Relaxed structures from a DFT study of Ru at the Σ3 (112)[1-10] symmetric tilt grain boundary in fcc Cu

They can include metastable forms and reference structures, such as a clean host or a free molecule. Learned potentials proposed many of the starting structures, and made any amorphous part.

A periodic cell (Cu231Ru), relaxed in r2SCAN with the first 20 atoms held:
232
Lattice="5.0567 6.1932 0 -5.0567 6.1932 0 0 0 42.5377" pbc="T T T"
Cu 0 0.061 0.922
Cu -1.264 4.151 0.874
Cu 1.264 4.15 0.874
Cu -2.528 6.254 0.922
Cu 0 6.254 0.922
Cu 2.528 6.254 0.922
Cu -1.264 10.344 0.874
Cu 1.264 10.344 0.874
Cu -2.529 3.63 40.982
Cu 0 3.63 40.982
Cu 2.529 3.63 40.982
Cu 0 9.823 40.982
Cu -3.793 5.758 41.424
Cu -1.264 5.758 41.424
Cu 1.264 5.758 41.424
Cu 3.793 5.758 41.424
Cu -1.264 1.926 42.401
Cu 1.264 1.926 42.401
Cu -1.264 8.119 42.401
Cu 1.264 8.119 42.401
Cu 0.001 2.334 2.023
Cu -2.527 8.528 2.024
Cu 0.002 8.528 2.023
Cu 2.53 8.528 2.024
Cu -3.791 6.595 2.962
Cu -1.262 6.595 2.962
Cu 1.266 6.595 2.961
Cu 3.795 6.595 2.961
Cu -2.525 4.511 3.224
Cu 0.003 4.511 3.225
Cu 2.532 4.511 3.225
Cu 0.003 10.704 3.225
Cu -1.261 2.561 4.207
Cu 1.267 2.561 4.207
Cu -1.261 8.754 4.207
Cu 1.267 8.754 4.207
Cu 0.002 0.522 5.033
Cu -2.526 6.716 5.034
Cu 0.002 6.716 5.034
Cu 2.53 6.716 5.032
Cu -3.791 4.652 5.544
Cu -1.263 4.652 5.544
Cu 1.266 4.652 5.545
Cu 3.794 4.652 5.545
Cu 0.002 2.625 6.394
Cu -2.527 8.819 6.393
Cu 0.001 8.818 6.394
Cu 2.53 8.819 6.393
Cu -3.792 6.752 7.157
Cu -1.264 6.752 7.157
Cu 1.265 6.752 7.157
Cu 3.792 6.752 7.157
Cu -2.53 4.694 7.793
Cu -0.002 4.694 7.793
Cu 2.527 4.694 7.795
Cu -0.001 10.887 7.793
Cu -1.266 2.646 8.579
Cu 1.263 2.645 8.579
Cu -1.266 8.839 8.579
Cu 1.263 8.839 8.579
Cu -0.003 0.581 9.317
Cu -2.531 6.775 9.319
Cu -0.002 6.775 9.316
Cu 2.526 6.776 9.319
Cu -3.796 4.717 10.007
Cu -1.268 4.718 10.007
Cu 1.26 4.718 10.006
Cu 3.79 4.718 10.006
Cu -0.004 2.662 10.765
Cu -2.532 8.856 10.768
Cu -0.003 8.855 10.765
Cu 2.525 8.857 10.767
Cu -3.799 6.796 11.495
Cu -1.267 6.796 11.495
Cu 1.26 6.796 11.496
Cu 3.789 6.796 11.497
Cu -2.534 4.738 12.203
Cu -0.005 4.736 12.2
Cu 2.523 4.737 12.2
Cu -0.006 10.929 12.201
Cu -1.269 2.68 12.96
Cu 1.258 2.68 12.96
Cu -1.269 8.873 12.961
Cu 1.258 8.873 12.96
Cu -0.008 0.621 13.68
Cu -2.535 6.816 13.673
Cu -0.006 6.814 13.68
Cu 2.522 6.816 13.679
Cu -3.801 4.753 14.387
Cu -1.271 4.754 14.387
Cu 1.257 4.753 14.386
Cu 3.784 4.754 14.387
Cu -0.007 2.695 15.166
Cu -2.536 8.892 15.165
Cu -0.008 8.888 15.166
Cu 2.521 8.89 15.164
Cu -3.798 6.837 15.854
Cu -1.276 6.836 15.854
Cu 1.258 6.837 15.861
Cu 3.783 6.837 15.861
Cu -2.537 4.767 16.559
Cu -0.01 4.769 16.559
Cu 2.519 4.773 16.563
Cu -0.008 10.962 16.559
Cu -1.274 2.715 17.394
Cu 1.255 2.718 17.392
Cu -1.275 8.911 17.391
Cu 1.254 8.908 17.394
Cu -0.002 0.664 18.016
Cu -2.538 6.86 18.022
Cu -0.018 6.858 18.015
Cu 2.518 6.865 18.033
Cu -3.798 4.786 18.721
Cu -1.279 4.787 18.721
Cu 1.252 4.785 18.716
Cu 3.783 4.785 18.716
Cu -0.012 2.767 19.69
Cu -2.54 8.962 19.684
Cu -0.011 8.962 19.689
Cu 2.517 8.958 19.701
Cu 1.228 6.818 20.136
Cu 3.807 6.817 20.137
Cu -3.793 6.834 20.154
Cu -1.284 6.834 20.154
Cu -1.275 4.518 21.111
Cu 1.241 4.472 21.107
Cu -1.267 10.664 21.107
Cu 1.249 10.71 21.111
Cu -1.255 2.296 22.049
Cu 1.228 8.488 22.049
Cu 1.258 2.254 22.076
Cu -1.285 8.448 22.076
Cu 0.002 0.159 22.242
Cu -2.54 6.344 22.244
Ru 2.517 6.345 22.248
Cu -0.025 6.353 22.242
Cu -2.542 4.047 23.267
Cu 2.515 4.017 23.302
Cu -0.004 4.059 23.278
Cu -0.023 10.251 23.278
Cu -3.808 5.93 24.288
Cu -1.276 5.93 24.288
Cu 1.242 5.935 24.338
Cu 3.788 5.934 24.339
Cu -0.013 1.84 24.397
Cu -2.544 8.016 24.433
Cu -0.017 8.033 24.397
Cu 2.514 8.041 24.379
Cu -1.28 3.731 25.462
Cu 1.243 3.724 25.474
Cu -1.272 9.916 25.475
Cu 1.25 9.924 25.462
Cu -2.543 5.736 26.34
Cu -0.026 5.732 26.363
Cu 2.514 5.722 26.369
Cu -0.002 11.925 26.364
Cu -1.28 1.614 26.756
Cu 1.248 1.615 26.77
Cu -1.278 7.808 26.771
Cu 1.251 7.808 26.757
Cu -2.542 3.626 27.656
Cu -0.017 3.623 27.663
Cu 2.514 3.622 27.669
Cu -0.011 9.816 27.663
Cu -3.798 5.698 28.456
Cu -1.284 5.697 28.456
Cu 1.248 5.698 28.456
Cu 3.783 5.699 28.456
Cu -0.011 1.57 29.048
Cu -0.012 7.763 29.048
Cu 2.517 7.761 29.043
Cu -2.54 7.762 29.05
Cu -1.277 3.621 29.852
Cu 1.252 3.622 29.856
Cu -1.275 9.815 29.856
Cu 1.254 9.814 29.851
Cu -2.539 5.696 30.611
Cu -0.012 5.697 30.601
Cu 2.518 5.695 30.602
Cu -0.009 11.89 30.602
Cu -1.273 1.568 31.275
Cu 1.256 1.568 31.278
Cu -1.274 7.761 31.278
Cu 1.255 7.761 31.275
Cu -2.537 3.63 32.044
Cu -0.01 3.631 32.043
Cu 2.52 3.63 32.047
Cu -0.008 9.824 32.043
Cu -3.802 5.7 32.78
Cu -1.27 5.7 32.78
Cu 1.256 5.7 32.776
Cu 3.786 5.7 32.776
Cu -0.006 1.575 33.479
Cu -2.535 7.767 33.481
Cu -0.006 7.767 33.478
Cu 2.522 7.767 33.478
Cu -1.271 3.639 34.24
Cu 1.258 3.639 34.24
Cu -1.269 9.832 34.24
Cu 1.259 9.832 34.24
Cu -2.533 5.706 34.96
Cu -0.004 5.706 34.96
Cu 2.523 5.706 34.958
Cu -0.006 11.899 34.961
Cu -1.268 1.582 35.669
Cu 1.26 1.582 35.67
Cu -1.268 7.775 35.671
Cu 1.26 7.775 35.669
Cu -2.532 3.648 36.447
Cu -0.004 3.648 36.447
Cu 2.525 3.647 36.445
Cu -0.003 9.841 36.447
Cu -3.795 5.709 37.139
Cu -1.267 5.709 37.139
Cu 1.262 5.709 37.14
Cu 3.789 5.71 37.14
Cu -0.001 1.591 37.848
Cu -2.53 7.784 37.849
Cu -0.001 7.784 37.849
Cu 2.527 7.784 37.848
Cu -1.265 3.656 38.675
Cu 1.264 3.656 38.674
Cu -1.266 9.849 38.674
Cu 1.264 9.849 38.675
Cu -2.529 5.71 39.305
Cu 0 5.71 39.304
Cu 2.528 5.71 39.306
Cu 0 11.903 39.305
Cu -1.263 1.601 40.011
Cu 1.265 1.601 40.012
Cu -1.263 7.794 40.012
Cu 1.265 7.794 40.011

A slab (Cu231Ru), relaxed in r2SCAN with the first 20 atoms held:
232
Lattice="5.0567 6.1932 0 -5.0567 6.1932 0 0 0 54.39" pbc="T T F"
Cu -2.526 3.67 26.237
Cu 0.003 3.67 26.237
Cu 2.531 3.67 26.237
Cu 0.003 9.863 26.237
Cu -3.79 5.796 26.675
Cu -1.262 5.796 26.675
Cu 1.267 5.796 26.675
Cu 3.795 5.796 26.675
Cu -1.262 1.969 27.656
Cu 1.267 1.969 27.656
Cu -1.262 8.162 27.656
Cu 1.267 8.162 27.656
Cu 0.003 0.103 28.703
Cu -1.262 4.193 28.675
Cu 1.267 4.193 28.675
Cu -2.526 6.297 28.703
Cu 0.003 6.297 28.703
Cu 2.531 6.297 28.703
Cu -1.262 10.386 28.675
Cu 1.267 10.386 28.675
Cu -1.28 3.777 6.472
Cu 1.248 3.777 6.472
Cu -1.28 9.97 6.472
Cu 1.248 9.97 6.472
Cu -2.545 5.803 7.1
Cu -0.016 5.803 7.1
Cu 2.512 5.803 7.1
Cu -0.016 11.997 7.1
Cu -1.281 1.654 7.756
Cu 1.247 1.654 7.756
Cu -1.281 7.847 7.756
Cu 1.247 7.847 7.756
Cu -2.545 3.705 8.555
Cu -0.017 3.705 8.555
Cu 2.512 3.705 8.555
Cu -0.017 9.899 8.555
Cu -3.809 5.805 9.268
Cu -1.281 5.805 9.268
Cu 1.248 5.806 9.268
Cu 3.776 5.805 9.268
Cu -0.015 1.669 9.986
Cu -2.544 7.862 9.986
Cu -0.016 7.862 9.986
Cu 2.513 7.862 9.986
Cu -1.279 3.738 10.725
Cu 1.25 3.738 10.725
Cu -1.279 9.931 10.725
Cu 1.25 9.931 10.725
Cu -2.542 5.802 11.455
Cu -0.013 5.802 11.455
Cu 2.515 5.802 11.455
Cu -0.013 11.995 11.455
Cu -1.277 1.672 12.18
Cu 1.252 1.672 12.18
Cu -1.277 7.865 12.18
Cu 1.252 7.865 12.18
Cu -2.541 3.735 12.914
Cu -0.012 3.735 12.914
Cu 2.516 3.735 12.914
Cu -0.013 9.928 12.914
Cu -3.804 5.8 13.646
Cu -1.276 5.8 13.646
Cu 1.252 5.799 13.646
Cu 3.781 5.8 13.646
Cu -0.01 1.669 14.372
Cu -2.539 7.862 14.372
Cu -0.01 7.862 14.372
Cu 2.518 7.862 14.372
Cu -1.273 3.732 15.103
Cu 1.255 3.732 15.103
Cu -1.273 9.925 15.103
Cu 1.255 9.925 15.103
Cu -2.537 5.794 15.834
Cu -0.008 5.794 15.834
Cu 2.52 5.794 15.834
Cu -0.008 11.988 15.834
Cu -1.272 1.665 16.561
Cu 1.256 1.665 16.561
Cu -1.272 7.858 16.561
Cu 1.256 7.858 16.561
Cu -2.536 3.728 17.297
Cu -0.007 3.728 17.297
Cu 2.521 3.728 17.297
Cu -0.007 9.921 17.297
Cu -3.798 5.789 18.024
Cu -1.27 5.789 18.024
Cu 1.258 5.789 18.023
Cu 3.787 5.789 18.023
Cu -0.005 1.661 18.746
Cu -2.533 7.854 18.746
Cu -0.005 7.854 18.746
Cu 2.524 7.854 18.746
Cu -1.268 3.723 19.495
Cu 1.26 3.724 19.495
Cu -1.268 9.917 19.495
Cu 1.26 9.917 19.496
Cu -2.532 5.784 20.211
Cu -0.003 5.784 20.211
Cu 2.525 5.784 20.211
Cu -0.003 11.977 20.211
Cu -1.267 1.657 20.929
Cu 1.262 1.657 20.929
Cu -1.267 7.85 20.929
Cu 1.262 7.85 20.929
Cu -2.53 3.718 21.702
Cu -0.002 3.718 21.702
Cu 2.527 3.718 21.702
Cu -0.002 9.911 21.702
Cu -3.793 5.775 22.392
Cu -1.265 5.775 22.392
Cu 1.264 5.775 22.392
Cu 3.792 5.775 22.392
Cu 0 1.653 23.105
Cu -2.528 7.846 23.105
Cu 0 7.846 23.105
Cu 2.529 7.846 23.104
Cu -1.263 3.712 23.931
Cu 1.265 3.711 23.931
Cu -1.263 9.905 23.931
Cu 1.265 9.905 23.931
Cu -2.527 5.763 24.556
Cu 0.002 5.763 24.555
Cu 2.53 5.763 24.555
Cu 0.001 11.956 24.555
Cu -1.262 1.648 25.266
Cu 1.267 1.648 25.266
Cu -1.261 7.841 25.266
Cu 1.267 7.842 25.266
Cu 0.004 2.363 29.82
Cu -2.525 8.557 29.82
Cu 0.004 8.556 29.82
Cu 2.532 8.556 29.819
Cu -3.788 6.604 30.742
Cu -1.26 6.605 30.742
Cu 1.269 6.605 30.742
Cu 3.796 6.604 30.742
Cu -2.523 4.521 31.044
Cu 0.006 4.521 31.043
Cu 2.533 4.52 31.044
Cu 0.005 10.714 31.043
Cu -1.26 2.55 32.007
Cu 1.268 2.55 32.007
Cu -1.259 8.744 32.007
Cu 1.27 8.743 32.007
Cu 0.004 0.495 32.819
Cu -2.525 6.688 32.82
Cu 0.003 6.688 32.82
Cu 2.532 6.688 32.821
Cu -1.261 4.624 33.359
Cu 1.267 4.624 33.36
Cu -1.262 10.818 33.36
Cu 1.266 10.818 33.359
Cu 0.001 2.587 34.195
Cu -2.526 8.78 34.195
Cu 0.004 8.78 34.195
Cu 2.531 8.779 34.197
Cu -3.791 6.708 34.952
Cu -1.263 6.708 34.952
Cu 1.264 6.708 34.951
Cu 3.796 6.708 34.951
Cu -2.529 4.647 35.602
Cu 0 4.648 35.606
Cu 2.528 4.648 35.605
Cu 0 10.841 35.606
Cu -1.265 2.592 36.384
Cu 1.264 2.593 36.381
Cu -1.265 8.786 36.381
Cu 1.264 8.785 36.384
Cu -0.001 0.526 37.119
Cu -2.53 6.717 37.118
Cu -0.003 6.719 37.119
Cu 2.526 6.717 37.113
Cu -3.796 4.658 37.817
Cu -1.267 4.657 37.817
Cu 1.262 4.657 37.819
Cu 3.789 4.657 37.819
Cu -0.001 2.597 38.571
Cu -2.531 8.789 38.568
Cu -0.005 8.791 38.57
Cu 2.525 8.791 38.567
Cu -3.796 6.726 39.301
Cu -1.268 6.726 39.301
Cu 1.263 6.725 39.294
Cu 3.786 6.725 39.295
Cu -2.534 4.663 40.014
Cu -0.004 4.664 40.018
Cu 2.523 4.66 40.021
Cu -0.007 10.857 40.019
Cu -1.27 2.601 40.752
Cu 1.259 2.602 40.762
Cu -1.271 8.795 40.762
Cu 1.258 8.795 40.752
Cu -0.012 0.538 41.483
Cu -2.535 6.73 41.485
Cu -0.001 6.731 41.483
Cu 2.522 6.724 41.482
Cu -3.801 4.665 42.21
Cu -1.271 4.666 42.21
Cu 1.255 4.668 42.223
Cu 3.786 4.668 42.223
Cu -0.012 2.608 42.948
Cu -0.004 8.801 42.947
Cu 2.52 8.792 42.938
Cu -2.537 8.802 42.952
Cu -3.809 6.734 43.661
Cu -1.265 6.735 43.661
Cu 1.259 6.732 43.673
Cu 3.781 6.732 43.674
Cu -2.538 4.648 44.396
Cu -0.013 4.669 44.416
Cu 2.519 4.664 44.421
Cu -0.006 10.862 44.416
Cu -1.275 2.604 45.134
Cu 1.242 2.624 45.136
Cu -1.26 8.817 45.135
Cu 1.258 8.797 45.133
Cu 2.521 6.697 45.845
Cu -0.033 0.503 45.855
Ru -2.536 6.7 45.895
Cu 0.019 6.696 45.854
Cu -1.26 4.624 46.658
Cu 1.258 4.646 46.657
Cu 3.783 4.646 46.656
Cu 1.246 10.818 46.658
Cu -0.014 2.587 47.307
Cu -2.536 8.81 47.33
Cu 0 8.781 47.306
Cu 2.521 8.788 47.309
Cu 1.275 6.758 47.946
Cu 3.767 6.757 47.946
Cu -3.828 6.761 47.998
Cu -1.242 6.762 47.997

A slab (Cu231Ru), relaxed in r2SCAN with the first 20 atoms held:
232
Lattice="5.0567 6.1932 0 -5.0567 6.1932 0 0 0 54.39" pbc="T T F"
Cu -2.526 3.67 26.237
Cu 0.003 3.67 26.237
Cu 2.531 3.67 26.237
Cu 0.003 9.863 26.237
Cu -3.79 5.796 26.675
Cu -1.262 5.796 26.675
Cu 1.267 5.796 26.675
Cu 3.795 5.796 26.675
Cu -1.262 1.969 27.656
Cu 1.267 1.969 27.656
Cu -1.262 8.162 27.656
Cu 1.267 8.162 27.656
Cu 0.003 0.103 28.703
Cu -1.262 4.193 28.675
Cu 1.267 4.193 28.675
Cu -2.526 6.297 28.703
Cu 0.003 6.297 28.703
Cu 2.531 6.297 28.703
Cu -1.262 10.386 28.675
Cu 1.267 10.386 28.675
Cu 1.233 3.754 6.436
Cu -1.276 9.946 6.436
Cu -1.287 3.757 6.456
Cu 1.243 9.951 6.457
Cu -2.55 5.774 7.089
Cu -0.016 5.786 7.075
Cu 2.506 5.787 7.065
Cu -0.028 11.979 7.076
Cu -1.286 1.638 7.731
Cu 1.226 1.634 7.723
Cu -1.27 7.826 7.723
Cu 1.242 7.832 7.731
Cu -2.55 3.685 8.546
Cu -0.017 3.689 8.539
Cu 2.507 3.722 8.505
Cu -0.027 9.881 8.539
Cu 1.244 5.802 9.249
Cu 3.769 5.802 9.248
Cu -3.83 5.766 9.253
Cu -1.27 5.767 9.253
Cu -0.047 1.661 9.98
Ru -2.551 7.857 9.964
Cu 0.002 7.854 9.981
Cu 2.506 7.854 9.974
Cu -1.287 3.73 10.721
Cu 1.231 3.757 10.717
Cu 1.246 9.923 10.721
Cu -1.274 9.951 10.716
Cu 2.508 5.808 11.443
Cu -0.019 12 11.45
Cu -2.548 5.781 11.465
Cu -0.021 5.807 11.451
Cu -1.288 1.671 12.179
Cu 1.237 1.675 12.192
Cu -1.275 7.869 12.192
Cu 1.249 7.865 12.179
Cu -2.547 3.73 12.918
Cu -0.023 3.74 12.91
Cu 2.509 3.74 12.903
Cu -0.016 9.933 12.91
Cu -3.812 5.799 13.648
Cu -1.282 5.8 13.648
Cu 1.245 5.801 13.638
Cu 3.775 5.8 13.638
Cu -0.021 1.672 14.374
Cu -2.545 7.864 14.372
Cu -0.012 7.865 14.374
Cu 2.512 7.859 14.376
Cu -1.279 3.733 15.105
Cu 1.25 3.732 15.096
Cu -1.28 9.925 15.096
Cu 1.249 9.926 15.106
Cu -2.542 5.795 15.836
Cu -0.013 5.796 15.833
Cu 2.514 5.792 15.83
Cu -0.015 11.989 15.833
Cu -1.279 1.665 16.564
Cu 1.252 1.666 16.56
Cu -1.277 7.859 16.56
Cu 1.253 7.858 16.564
Cu -2.54 3.729 17.298
Cu -0.01 3.728 17.294
Cu 2.516 3.728 17.297
Cu -0.014 9.922 17.294
Cu -3.804 5.79 18.024
Cu -1.275 5.789 18.025
Cu 1.254 5.789 18.022
Cu 3.781 5.789 18.022
Cu -0.009 1.662 18.744
Cu -2.538 7.854 18.746
Cu -0.01 7.856 18.745
Cu 2.519 7.854 18.75
Cu -1.272 3.723 19.494
Cu 1.256 3.724 19.496
Cu -1.273 9.917 19.496
Cu 1.255 9.916 19.494
Cu -2.536 5.783 20.213
Cu -0.007 5.785 20.21
Cu 2.521 5.785 20.21
Cu -0.008 11.978 20.21
Cu -1.269 1.657 20.93
Cu 1.258 1.657 20.929
Cu -1.27 7.85 20.929
Cu 1.257 7.85 20.93
Cu -2.533 3.717 21.701
Cu -0.005 3.719 21.703
Cu 2.524 3.718 21.702
Cu -0.004 9.912 21.703
Cu -3.797 5.775 22.392
Cu -1.267 5.775 22.392
Cu 1.261 5.775 22.392
Cu 3.789 5.775 22.392
Cu -0.002 1.653 23.105
Cu -2.531 7.846 23.104
Cu -0.003 7.846 23.105
Cu 2.526 7.846 23.104
Cu -1.266 3.712 23.932
Cu 1.263 3.712 23.931
Cu -1.265 9.905 23.931
Cu 1.264 9.905 23.931
Cu -2.528 5.764 24.554
Cu 0 5.763 24.556
Cu 2.528 5.763 24.556
Cu 0 11.956 24.556
Cu -1.264 1.648 25.266
Cu 1.265 1.648 25.266
Cu -1.264 7.842 25.266
Cu 1.265 7.842 25.266
Cu 0.004 2.361 29.82
Cu -2.525 8.555 29.821
Cu 0.004 8.555 29.82
Cu 2.532 8.555 29.82
Cu -3.789 6.6 30.742
Cu -1.261 6.6 30.741
Cu 1.268 6.6 30.742
Cu 3.797 6.6 30.741
Cu -2.524 4.516 31.046
Cu 0.004 4.516 31.047
Cu 2.533 4.516 31.047
Cu 0.004 10.709 31.047
Cu -1.26 2.543 32.008
Cu 1.268 2.543 32.008
Cu -1.26 8.737 32.008
Cu 1.268 8.736 32.008
Cu 0.003 0.485 32.82
Cu -2.526 6.678 32.82
Cu 0.003 6.678 32.82
Cu 2.531 6.678 32.82
Cu -1.263 4.614 33.364
Cu 1.266 4.614 33.364
Cu -1.263 10.807 33.364
Cu 1.266 10.807 33.364
Cu 0.001 2.575 34.197
Cu -2.527 8.768 34.197
Cu 0.001 8.768 34.197
Cu 2.53 8.768 34.196
Cu -3.792 6.696 34.953
Cu -1.264 6.696 34.953
Cu 1.265 6.696 34.952
Cu 3.793 6.696 34.952
Cu -2.53 4.634 35.608
Cu -0.001 4.634 35.608
Cu 2.527 4.634 35.608
Cu -0.001 10.828 35.608
Cu -1.266 2.578 36.383
Cu 1.262 2.578 36.383
Cu -1.266 8.771 36.383
Cu 1.262 8.771 36.383
Cu -0.004 0.509 37.12
Cu -2.532 6.703 37.12
Cu -0.003 6.703 37.12
Cu 2.525 6.703 37.12
Cu -1.269 4.641 37.82
Cu 1.26 4.641 37.82
Cu 3.788 4.641 37.82
Cu 1.26 10.835 37.82
Cu -0.004 2.58 38.57
Cu -2.533 8.773 38.57
Cu -0.004 8.773 38.57
Cu 2.524 8.773 38.57
Cu -3.798 6.707 39.303
Cu -1.27 6.707 39.303
Cu 1.259 6.707 39.303
Cu 3.787 6.707 39.303
Cu -2.535 4.644 40.02
Cu -0.007 4.644 40.02
Cu 2.521 4.644 40.02
Cu -0.007 10.838 40.02
Cu -1.272 2.583 40.756
Cu 1.256 2.583 40.756
Cu -1.272 8.776 40.756
Cu 1.256 8.776 40.756
Cu -0.009 0.516 41.488
Cu -2.537 6.71 41.488
Cu -0.009 6.71 41.488
Cu 2.52 6.71 41.488
Cu -1.273 4.647 42.218
Cu 1.255 4.647 42.218
Cu 3.783 4.647 42.218
Cu 1.255 10.84 42.218
Cu -0.01 2.584 42.945
Cu -2.538 8.778 42.945
Cu -0.009 8.778 42.945
Cu 2.519 8.778 42.945
Cu -3.803 6.713 43.675
Cu -1.275 6.713 43.675
Cu 1.253 6.713 43.675
Cu 3.782 6.713 43.676
Cu -2.54 4.643 44.413
Cu -0.012 4.644 44.413
Cu 2.516 4.643 44.413
Cu -0.012 10.837 44.413
Cu -1.277 2.587 45.131
Cu 1.251 2.587 45.131
Cu -1.277 8.78 45.132
Cu 1.251 8.78 45.131
Cu -0.013 0.487 45.845
Cu -2.542 6.68 45.845
Cu -0.013 6.68 45.845
Cu 2.515 6.68 45.845
Cu -1.278 4.629 46.644
Cu 1.251 4.629 46.644
Cu 3.779 4.629 46.644
Cu 1.251 10.822 46.644
Cu -0.013 2.585 47.299
Cu -2.541 8.778 47.299
Cu -0.013 8.778 47.299
Cu 2.516 8.778 47.299
Cu -3.805 6.752 47.928
Cu -1.277 6.752 47.928
Cu 1.252 6.752 47.928
Cu 3.78 6.752 47.928
